Relaxed crystal structures

Ag2Cd (Cmcm), relaxed in r2SCAN:
{"group": "Cmcm", "cell": {"a": 8.855, "b": 5.066, "c": 4.856}, "sites": [["Ag", "8g", 0.1679, 0.1715, 0.25], ["Cd", "4c", 0, 0.6777, 0.25]]}

RaAg2 (P6/mmm), relaxed in r2SCAN:
{"group": "P6/mmm", "cell": {"a": 4.882, "c": 4.603}, "sites": [["Ra", "1a", 0, 0, 0], ["Ag", "2d", "1/3", "2/3", 0.5]]}

LaAg5 (F-43m), relaxed in r2SCAN:
{"group": "F-43m", "cell": {"a": 7.889}, "sites": [["La", "4a", 0, 0, 0], ["Ag", "4c", 0.25, 0.25, 0.25], ["Ag", "16e", 0.624, 0.624, 0.624]]}

RaAg2 (I41/amd), relaxed in r2SCAN:
{"group": "I4_1/amd", "origin": 1, "cell": {"a": 4.749, "c": 16.971}, "sites": [["Ra", "4a", 0, 0, 0], ["Ag", "8e", 0, 0, 0.4181]]}

BaAg2 (Imma), relaxed in PBEsol:
{"group": "Imma", "cell": {"a": 4.912, "b": 7.864, "c": 8.299}, "sites": [["Ba", "4e", 0, 0.25, 0.5446], ["Ag", "8h", 0, 0.0593, 0.1632]]}

Ag2Hg (Immm), relaxed in r2SCAN:
{"group": "Immm", "cell": {"a": 3.046, "b": 8.957, "c": 4.116}, "sites": [["Hg", "2a", 0, 0, 0], ["Ag", "4g", 0, 0.33, 0]]}

RaAg2 (Fd-3m), relaxed in r2SCAN:
{"group": "Fd-3m", "origin": 2, "cell": {"a": 8.728}, "sites": [["Ra", "8a", 0.125, 0.125, 0.125], ["Ag", "16d", 0.5, 0.5, 0.5]]}
